Relaxed point defects in Sc11Nb3O24 (P1)

Each is one defect in a periodic cell, named by the atoms that it adds and removes. Nearby atoms may have rearranged, and its site needn't be the most stable one. Unless it was free, the lattice is the bulk crystal's, which may come from another functional.

Mn in place of one Sc atom (MnNb9O72Sc32, charge +1, atomic moments summing to 2.9 μB), loosely relaxed in r2SCAN:
114
Lattice="-5.4418 1.8751 7.3141 -7.893 5.6391 -7.2806 -10.2629 -7.5131 -0.0035" pbc="T T T"
Sc -10.918 3.069 -6.759
O -16.693 -0.431 -6.501
Mn -12.727 0.483 -5.957
O -9.123 3.74 -5.861
Sc -15.162 -1.686 -5.767
O -11.222 1.53 -5.278
Nb -7.432 3.028 -5.197
O -11.611 4.197 -5.126
O -13.643 1.925 -4.828
Sc -17.691 0.112 -4.72
O -13.522 -0.626 -4.629
Sc -9.818 5.27 -4.454
O -16.19 1.511 -4.267
O -8.319 1.486 -4.332
O -16.106 -1.119 -3.987
Sc -11.946 2.694 -3.664
O -7.759 4.061 -3.569
O -10.96 -0.952 -3.257
Sc -14.724 0.379 -3.255
O -18.831 -0.937 -3.189
Sc -6.876 0.376 -3.221
O -12.842 -3.215 -2.755
O -10.449 4.31 -2.709
O -10.413 1.647 -2.603
O -18.274 1.634 -2.546
Sc -16.837 -2.138 -2.365
Sc -8.985 -2.127 -2.363
O -12.961 1.115 -2.318
O -15.274 -3.667 -2.219
O -5.127 1.015 -2.209
O -12.899 3.855 -2.212
Sc -11.266 -4.526 -2.095
Sc -16.688 2.925 -2.054
Sc -8.85 2.982 -2.057
O -14.905 -1.171 -1.636
O -7.045 -1.181 -1.591
Nb -19.146 0.19 -1.58
Nb -11.282 0.187 -1.606
Nb -3.429 0.174 -1.594
O -15.484 1.395 -1.556
O -12.506 6.355 -1.572
O -7.664 1.426 -1.549
Nb -13.823 -2.699 -1.057
Nb -11.409 4.83 -1.067
O -9.793 -3.486 -0.974
O -17.492 -0.724 -0.925
O -9.633 -0.662 -0.949
O -15.26 3.974 -0.891
O -7.351 4.009 -0.941
O -12.267 -1.384 -0.752
Sc -13.756 2.456 -0.81
Sc -5.913 2.458 -0.819
O -4.416 -1.466 -0.709
O -20.157 -1.32 -0.61
O -12.334 -3.935 -0.338
O -9.907 3.617 -0.323
O -17.849 3.47 -0.192
Sc -10.249 -7.477 -0.02
Sc -15.712 -0.035 -0.013
Sc -7.851 0.022 0.03
O -3.728 1.123 0.116
O -11.641 1.193 0.068
O -7.168 -3.57 0.195
O -19.334 1.287 0.188
O -14.897 -3.713 0.302
O -12.48 3.835 0.304
Sc -18.662 -2.49 0.513
Sc -10.838 -2.521 0.504
O -14.315 1.391 0.832
O -6.428 1.431 0.838
O -14.255 -1.285 0.991
O -6.445 -1.184 1.136
O -11.927 6.317 1.113
Sc -12.789 -5.088 1.333
O -16.875 1.005 1.337
Sc -10.416 2.483 1.332
O -11.329 -6.587 1.441
O -16.87 -1.768 1.406
O -9.06 -1.815 1.407
O -8.963 0.968 1.438
Sc -12.773 0.171 1.596
Sc -4.914 0.172 1.644
O -11.052 -4 1.986
O -8.667 3.549 2.01
Nb -15.234 -2.643 2.113
Nb -7.413 -2.628 2.066
O -19.396 -1.355 2.148
O -11.558 -1.393 2.129
Sc -15.269 1.987 2.597
Sc -7.444 1.998 2.599
O -13.59 -3.602 2.725
O -11.236 1.176 2.734
O -11.213 3.938 2.735
Sc -17.609 -0.353 2.843
Sc -9.8 -0.315 2.836
O -3.348 1.155 2.766
O -16.158 -4.13 2.959
O -13.742 0.755 3.348
O -5.889 0.788 3.382
Sc -11.807 -2.876 3.594
Sc -9.429 4.66 3.606
O -7.634 -1.652 3.746
O -15.569 -1.583 3.716
Sc -14.714 -5.273 4.093
O -8.561 0.884 4.095
O -10.387 -1.388 4.578
O -7.997 3.492 4.729
O -12.87 -1.786 5.007
Sc -6.578 -0.267 4.968
O -12.95 -4.602 5.134
O -15.51 -4.194 5.734
Nb -11.404 -0.844 6.211
Sc -13.778 -3.12 6.447
O -7.207 1.174 6.38

Mn in place of one Sc atom (MnNb9O72Sc32, charge +3, atomic moments summing to 1.1 μB), loosely relaxed in r2SCAN:
114
Lattice="-5.4418 1.8751 7.3141 -7.893 5.6391 -7.2806 -10.2629 -7.5131 -0.0035" pbc="T T T"
Sc -10.908 3.083 -6.768
O -16.666 -0.43 -6.517
Mn -12.781 0.447 -6.044
O -9.127 3.747 -5.852
Sc -15.18 -1.701 -5.756
O -11.238 1.567 -5.276
Nb -7.43 3.034 -5.182
O -11.622 4.198 -5.113
O -13.518 1.796 -5.031
Sc -17.662 0.117 -4.752
Sc -9.827 0.151 -4.677
O -13.565 -0.618 -4.633
Sc -9.828 5.248 -4.467
O -15.964 1.436 -4.336
O -8.314 1.491 -4.344
O -16.141 -1.168 -3.98
Sc -11.859 2.742 -3.591
O -7.761 4.061 -3.553
O -10.966 -0.942 -3.261
O -18.853 -0.965 -3.218
Sc -6.873 0.4 -3.217
Sc -14.731 0.244 -3.131
O -12.854 -3.216 -2.733
O -10.466 4.307 -2.698
O -18.191 1.575 -2.648
O -10.386 1.641 -2.593
Sc -9 -2.119 -2.364
O -12.96 1.136 -2.372
Sc -16.83 -2.174 -2.34
O -15.271 -3.673 -2.191
O -5.116 1.017 -2.201
O -12.891 3.856 -2.175
Sc -11.278 -4.522 -2.085
Sc -16.664 2.911 -2.061
Sc -8.854 3.01 -2.023
Nb -19.139 0.13 -1.687
O -14.958 -1.194 -1.598
O -7.046 -1.163 -1.592
Nb -11.296 0.188 -1.596
Nb -3.424 0.171 -1.588
O -12.492 6.368 -1.59
O -15.483 1.37 -1.531
O -7.665 1.445 -1.546
O -9.814 -3.47 -0.969
Nb -13.838 -2.718 -1.016
Nb -11.432 4.846 -1.026
O -17.51 -0.688 -0.921
O -9.652 -0.653 -0.931
O -15.27 3.957 -0.888
O -7.348 4.017 -0.91
O -12.283 -1.38 -0.788
Sc -13.751 2.43 -0.788
Sc -5.907 2.452 -0.804
O -4.418 -1.48 -0.722
O -20.135 -1.284 -0.621
O -12.349 -3.926 -0.318
O -9.912 3.655 -0.305
O -17.869 3.433 -0.194
Sc -15.728 -0.066 0.025
Sc -7.858 0.07 0.012
O -3.71 1.112 0.125
O -11.709 1.215 0.051
O -7.198 -3.541 0.165
O -19.299 1.349 0.206
O -14.911 -3.735 0.33
O -12.488 3.83 0.331
Sc -18.653 -2.468 0.534
Sc -10.893 -2.509 0.485
O -6.434 1.404 0.842
O -14.371 1.368 0.863
O -14.224 -1.33 0.956
O -6.415 -1.217 1.132
O -11.915 6.288 1.063
Sc -12.773 -5.097 1.347
Sc -10.429 2.51 1.332
O -9.094 -1.8 1.423
O -16.834 -1.687 1.401
O -8.983 0.978 1.432
O -16.938 1.072 1.359
O -11.299 -6.584 1.452
Sc -12.803 0.177 1.614
Sc -4.903 0.183 1.658
O -11.02 -3.991 1.975
Nb -7.488 -2.579 1.981
O -8.667 3.561 2.017
Nb -15.223 -2.653 2.132
O -11.567 -1.381 2.128
O -19.389 -1.344 2.165
Sc -7.456 1.996 2.605
O -13.581 -3.603 2.737
O -11.256 1.2 2.727
O -3.336 1.153 2.773
O -11.218 3.952 2.754
O -16.159 -4.13 2.936
Sc -17.614 -0.355 2.882
Sc -9.846 -0.265 2.854
O -13.754 0.776 3.362
O -5.887 0.798 3.383
Sc -11.788 -2.873 3.592
Sc -9.428 4.651 3.625
O -7.592 -1.709 3.728
O -15.577 -1.587 3.723
Sc -14.71 -5.273 4.093
O -8.555 0.865 4.102
O -10.377 -1.406 4.58
O -7.986 3.48 4.731
O -12.875 -1.761 4.984
Sc -6.589 -0.279 4.954
O -12.906 -4.555 5.146
O -15.505 -4.186 5.723
Nb -11.413 -0.818 6.179
Sc -13.802 -3.094 6.419
O -7.208 1.152 6.386
Sc -15.69 -5.606 7.278
